Relaxed structures from a DFT study of the reaction O-H* + Sn(NMe2)4 → O-Sn(NMe2)3* + HNMe2 (first ligand exchange) on hydroxylated wurtzite ZnO(0001), with 5.6 bridging OH per nm²

They can include metastable forms and reference structures, such as a clean host or a free molecule. Learned potentials proposed many of the starting structures, and made any amorphous part.

A slab (C6H29N3O54SnZn48), relaxed in r2SCAN+rVV10 with the first 54 atoms held:
141
Lattice="11.174 0 0 -5.587 9.677 0 0 0 30" pbc="T T F"
H 0.863 1.576 6
H 6.45 1.576 6
H 0.863 4.802 6
H 6.45 4.801 6
H 0.863 8.027 6
H 6.45 8.027 6
O 0.86 1.577 6.964
O 6.447 1.577 6.964
O 3.672 3.197 6.997
O 9.259 3.197 6.997
O 0.86 4.803 6.964
O 6.447 4.803 6.964
O -1.915 6.423 6.997
O 3.672 6.423 6.997
O 0.86 8.028 6.964
O 6.447 8.029 6.964
O -1.915 9.648 6.997
O 3.672 9.649 6.997
Zn 4.475 1.585 7.592
Zn 10.062 1.585 7.592
Zn 1.898 3.19 7.625
Zn 7.486 3.19 7.625
Zn -1.112 4.81 7.592
Zn 4.475 4.81 7.592
Zn -3.689 6.416 7.625
Zn 1.899 6.416 7.625
Zn -1.112 8.036 7.592
Zn 4.475 8.036 7.592
Zn -3.689 9.642 7.625
Zn 1.898 9.642 7.625
O 4.606 1.587 9.586
O 10.193 1.587 9.586
O 1.751 3.179 9.559
O 7.339 3.179 9.559
O -0.981 4.812 9.586
O 4.606 4.812 9.586
O 1.752 6.405 9.559
O 7.339 6.405 9.559
O -0.981 8.038 9.586
O 4.606 8.038 9.586
O -3.836 9.63 9.559
O 1.751 9.63 9.559
Zn 3.638 3.2 10.166
Zn 9.225 3.2 10.166
Zn -1.949 6.425 10.166
Zn 3.638 6.425 10.166
Zn -1.949 9.651 10.166
Zn 3.638 9.651 10.166
Zn 0.864 1.565 10.272
Zn 6.451 1.565 10.272
Zn 0.864 4.791 10.272
Zn 6.451 4.79 10.272
Zn 0.864 8.016 10.272
Zn 6.451 8.016 10.272
O 3.601 3.199 12.143
O 9.182 3.226 12.15
O -2.019 6.373 12.131
O 3.584 6.397 12.145
O -1.979 9.621 12.103
O 3.598 9.669 12.126
O 0.903 1.549 12.232
O 6.466 1.6 12.225
O 6.435 4.82 12.207
O 6.459 8.003 12.215
O 0.912 8.051 12.223
O 0.874 4.802 12.256
Zn -1.027 7.991 12.627
Zn 4.548 1.562 12.679
Zn 10.154 1.606 12.663
Zn 4.547 8.03 12.665
Zn -1.027 4.823 12.807
Zn 4.566 4.804 12.796
Zn 7.38 0.001 12.924
Zn 1.793 3.178 12.922
Zn 7.342 3.241 12.922
Zn 1.777 6.431 12.944
Zn -3.771 9.583 12.9
Zn 7.345 6.392 12.98
O -1.001 7.913 14.523
O 4.512 1.469 14.604
O 10.187 1.65 14.607
O 4.476 8.078 14.585
O 4.556 4.779 14.73
O -0.986 4.803 14.781
O 7.407 0.097 14.949
O 1.798 3.093 14.948
O 7.325 3.28 14.9
O 7.311 6.407 14.946
O -3.713 9.507 14.887
O 1.756 6.49 14.979
Zn 9.215 3.191 15.24
Zn 9.331 0.035 15.306
Zn 0.809 1.408 15.341
Zn 3.745 3.127 15.316
Zn 3.693 6.425 15.308
Zn 6.281 1.686 15.425
Zn -1.966 6.467 15.391
Zn 0.717 8.154 15.441
Zn -1.807 9.502 15.357
Zn 0.84 4.786 15.522
Zn 6.226 7.985 15.535
Zn 6.36 4.854 15.956
O 10.954 0.04 16.629
O 5.245 2.972 16.71
O 5.122 6.526 16.706
O -0.392 9.23 16.787
O -1.324 6.671 17.204
O -1.652 2.999 17.269
H -0.74 8.484 17.315
N 0.724 4.6 17.542
H 10.868 0.162 17.578
H 0.684 2.491 17.648
H 5.067 2.639 17.594
H 8.691 2.648 17.607
H 4.963 6.719 17.632
H 2.31 3.209 17.787
H 1.097 6.653 17.847
H 2.552 5.62 17.893
Sn -1.426 4.927 18.045
N 7.51 4.976 17.997
H -3.689 7.096 18.012
C 1.249 3.332 18.054
C 1.49 5.687 18.17
H 7.117 2.941 18.503
C 7.24 6.262 18.667
C 6.993 3.948 18.909
H 6.189 6.322 18.973
H 1.178 3.29 19.15
H 5.916 4.089 19.065
H 1.426 5.632 19.266
H -3.348 6.367 19.592
H 7.476 3.991 19.895
H -1.292 2.727 20.137
N -1.147 4.816 20.055
H -0.933 6.89 20.249
C -1.169 3.587 20.802
C -0.974 5.992 20.87
H -0.232 3.435 21.364
H -1.991 3.555 21.538
H -0.038 5.948 21.451
H -1.795 6.125 21.595

A slab (C6H29N3O54SnZn48), relaxed in r2SCAN+rVV10 with the first 54 atoms held:
141
Lattice="11.174 0 0 -5.587 9.677 0 0 0 30" pbc="T T F"
H 0.863 1.576 6
H 6.45 1.576 6
H 0.863 4.802 6
H 6.45 4.802 6
H 0.863 8.027 6
H 6.45 8.027 6
O 0.86 1.577 6.964
O 6.447 1.577 6.964
O 3.672 3.197 6.997
O 9.259 3.197 6.997
O 0.86 4.803 6.964
O 6.447 4.803 6.964
O -1.915 6.423 6.997
O 3.672 6.423 6.997
O 0.86 8.028 6.964
O 6.447 8.029 6.964
O -1.915 9.648 6.997
O 3.672 9.648 6.997
Zn 4.475 1.585 7.592
Zn 10.062 1.585 7.592
Zn 1.898 3.19 7.626
Zn 7.486 3.19 7.626
Zn -1.112 4.81 7.592
Zn 4.475 4.81 7.592
Zn -3.688 6.416 7.626
Zn 1.898 6.416 7.626
Zn -1.112 8.036 7.592
Zn 4.475 8.036 7.592
Zn -3.688 9.642 7.626
Zn 1.898 9.642 7.626
O 4.606 1.587 9.586
O 10.193 1.587 9.586
O 1.752 3.179 9.559
O 7.339 3.179 9.559
O -0.981 4.812 9.586
O 4.606 4.812 9.586
O 1.752 6.405 9.559
O 7.339 6.405 9.559
O -0.981 8.038 9.586
O 4.606 8.038 9.586
O -3.836 9.63 9.559
O 1.752 9.63 9.559
Zn 3.638 3.2 10.166
Zn 9.225 3.2 10.166
Zn -1.949 6.425 10.166
Zn 3.638 6.425 10.166
Zn -1.949 9.651 10.166
Zn 3.638 9.651 10.166
Zn 0.864 1.565 10.272
Zn 6.451 1.565 10.272
Zn 0.864 4.791 10.272
Zn 6.451 4.79 10.272
Zn 0.864 8.016 10.272
Zn 6.451 8.016 10.272
O 3.592 3.171 12.112
O 9.178 3.219 12.121
O 3.606 6.43 12.149
O -1.997 6.462 12.137
O -1.994 9.597 12.121
O 0.871 1.549 12.233
O 6.497 1.601 12.224
O 0.908 4.773 12.233
O 6.455 4.813 12.222
O 6.419 8.032 12.198
O 3.593 9.639 12.155
O 0.888 8.031 12.252
Zn 4.562 1.547 12.633
Zn -1.025 4.838 12.639
Zn 10.125 1.596 12.684
Zn 4.541 4.788 12.691
Zn -1.011 8.041 12.806
Zn 4.561 8.038 12.819
Zn 1.807 3.138 12.921
Zn 7.38 3.227 12.935
Zn 1.795 6.405 12.925
Zn 7.337 6.456 12.904
Zn -3.802 9.585 12.924
Zn 1.781 9.661 12.95
O 4.569 1.473 14.529
O 10.078 1.697 14.623
O 4.485 4.692 14.618
O -1 4.903 14.561
O -0.957 8.024 14.767
O 4.547 8.043 14.758
O 1.798 6.324 14.948
O 7.308 6.492 14.865
O -3.813 9.545 14.885
O 7.36 0.063 14.983
O 1.817 3.043 14.955
O 7.399 3.325 14.953
Zn -1.985 6.431 15.238
Zn 9.296 0.019 15.338
Zn 3.74 6.372 15.324
Zn 0.708 1.425 15.354
Zn 6.297 1.712 15.445
Zn 3.763 3.05 15.383
Zn -1.85 3.328 15.354
Zn 0.776 4.671 15.354
Zn 6.273 4.911 15.433
Zn -1.931 9.668 15.398
Zn 0.855 8.026 15.538
Zn 6.41 8.03 15.979
O 10.8 0.195 16.684
O 5.236 6.217 16.69
O 5.171 2.75 16.803
O -0.466 3.841 16.831
O 4.234 0.172 17.223
O -1.678 6.221 17.21
H 4.826 1.996 17.323
H -1.116 5.424 17.333
H -0.164 3.233 17.513
H 10.696 0.362 17.623
H 5.111 5.912 17.591
N 0.789 7.896 17.556
H 0.909 5.784 17.707
H 6.613 0.297 17.832
H 2.463 6.623 17.857
H 2.547 9.039 17.893
N -3.642 8.089 17.962
Sn -1.402 8.08 18.037
H 1.872 0.523 18.127
C 1.391 6.68 18.104
C 1.481 9.04 18.166
H 7.293 6.018 18.338
C -3.961 9.316 18.713
C 7.087 6.974 18.815
H 6.011 7.059 19.016
H -5.023 9.327 18.994
H 1.305 6.657 19.199
H 1.421 8.997 19.262
H -3.404 9.363 19.66
H -3.584 6.995 19.792
N -1.12 7.948 20.043
H -1.24 5.857 20.094
H 4.613 0.349 20.267
C -1.12 6.707 20.771
C -0.983 9.117 20.875
H -0.179 6.56 21.326
H -1.939 6.655 21.509
H -0.046 9.095 21.455
H -1.808 9.211 21.602

A slab (C6H29N3O54SnZn48), relaxed in r2SCAN+rVV10 with the first 54 atoms held:
141
Lattice="11.174 0 0 -5.587 9.677 0 0 0 30" pbc="T T F"
H 0.863 1.576 6
H 6.45 1.576 6
H 0.863 4.802 6
H 6.45 4.802 6
H 0.863 8.027 6
H 6.45 8.027 6
O 0.86 1.577 6.964
O 6.447 1.577 6.964
O 3.672 3.197 6.997
O 9.259 3.197 6.997
O 0.86 4.803 6.964
O 6.447 4.803 6.964
O -1.915 6.423 6.997
O 3.672 6.423 6.997
O 0.86 8.028 6.964
O 6.447 8.029 6.964
O -1.915 9.648 6.997
O 3.672 9.648 6.997
Zn 4.475 1.585 7.592
Zn 10.062 1.585 7.592
Zn 1.898 3.19 7.626
Zn 7.486 3.19 7.626
Zn -1.112 4.81 7.592
Zn 4.475 4.81 7.592
Zn -3.688 6.416 7.626
Zn 1.898 6.416 7.626
Zn -1.112 8.036 7.592
Zn 4.475 8.036 7.592
Zn -3.688 9.642 7.626
Zn 1.898 9.642 7.626
O 4.606 1.587 9.586
O 10.193 1.587 9.586
O 1.752 3.179 9.559
O 7.339 3.179 9.559
O -0.981 4.812 9.586
O 4.606 4.812 9.586
O 1.752 6.405 9.559
O 7.339 6.405 9.559
O -0.981 8.038 9.586
O 4.606 8.038 9.586
O -3.836 9.63 9.559
O 1.752 9.63 9.559
Zn 3.638 3.2 10.166
Zn 9.225 3.2 10.166
Zn -1.949 6.425 10.166
Zn 3.638 6.425 10.166
Zn -1.949 9.651 10.166
Zn 3.638 9.651 10.166
Zn 0.864 1.565 10.272
Zn 6.451 1.565 10.272
Zn 0.864 4.791 10.272
Zn 6.451 4.79 10.272
Zn 0.864 8.016 10.272
Zn 6.451 8.016 10.272
O 3.599 3.191 12.108
O 9.182 3.231 12.147
O -1.994 6.448 12.141
O 3.586 6.417 12.126
O -1.99 9.617 12.126
O 3.572 9.662 12.136
O 0.874 1.543 12.217
O 6.495 1.585 12.222
O 0.86 4.776 12.247
O 6.479 4.788 12.22
O 0.904 8.03 12.242
O 6.445 8.024 12.219
Zn 4.571 1.566 12.64
Zn 10.135 1.598 12.683
Zn 4.569 4.804 12.668
Zn 4.539 8.045 12.689
Zn -1.055 4.845 12.751
Zn -1.005 8.037 12.757
Zn 1.8 3.141 12.883
Zn 1.782 6.395 12.917
Zn 7.354 6.415 12.925
Zn -3.796 9.615 12.94
Zn 7.373 3.19 12.983
Zn 1.773 9.659 12.978
O 4.544 1.571 14.539
O 10.115 1.637 14.613
O 4.53 4.799 14.587
O 4.459 8.055 14.621
O -1.062 4.94 14.719
O -0.924 8.044 14.696
O 1.84 3.074 14.881
O 1.787 6.299 14.937
O 7.314 6.432 14.899
O -3.788 9.592 14.922
O 7.358 0.016 15.011
O 7.399 3.209 14.984
Zn 9.29 0.027 15.321
Zn 3.745 3.163 15.284
Zn -1.869 3.253 15.349
Zn 0.761 4.636 15.348
Zn 3.722 6.397 15.298
Zn -1.975 6.545 15.386
Zn -1.885 9.665 15.358
Zn 0.694 1.519 15.548
Zn 0.839 7.995 15.532
Zn 6.188 1.6 15.62
Zn 6.262 4.818 15.569
Zn 6.23 8.032 15.554
O -0.229 3.241 16.66
O 5.266 3.246 16.671
O 5.28 6.429 16.691
O 5.299 9.673 16.677
O 4.849 0.379 16.899
O -1.767 7.134 17.286
H 1.892 5.707 17.513
H 3.135 7.754 17.536
H 10.813 0.012 17.635
H 5.102 3.037 17.595
H -0.287 3.302 17.617
H 5.16 6.384 17.644
N 1.025 7.639 17.585
H 0.112 5.747 17.701
H -2.625 7.236 17.718
H 2.304 9.313 17.694
C 1.047 6.231 17.986
C 2.281 8.267 18.004
Sn -0.681 8.757 18.342
H 6.672 1.615 18.365
H 1.176 6.119 19.073
H 2.422 8.234 19.092
C 6.809 1.315 19.408
H 7.88 1.069 19.549
N -2.385 8.524 19.521
H 2.849 0.916 19.59
N 5.928 0.233 19.744
H -2.187 6.45 19.813
H 6.612 2.203 20.034
C 2.776 0.037 20.234
C -2.544 7.337 20.342
H -3.862 9.6 20.534
H -3.607 7.181 20.576
H 3.356 0.241 21.148
C 0.546 9.435 21.086
H -2.016 7.391 21.309
H -0.147 8.623 21.321
H 1.571 9.056 21.262
H 5.965 0.556 21.828
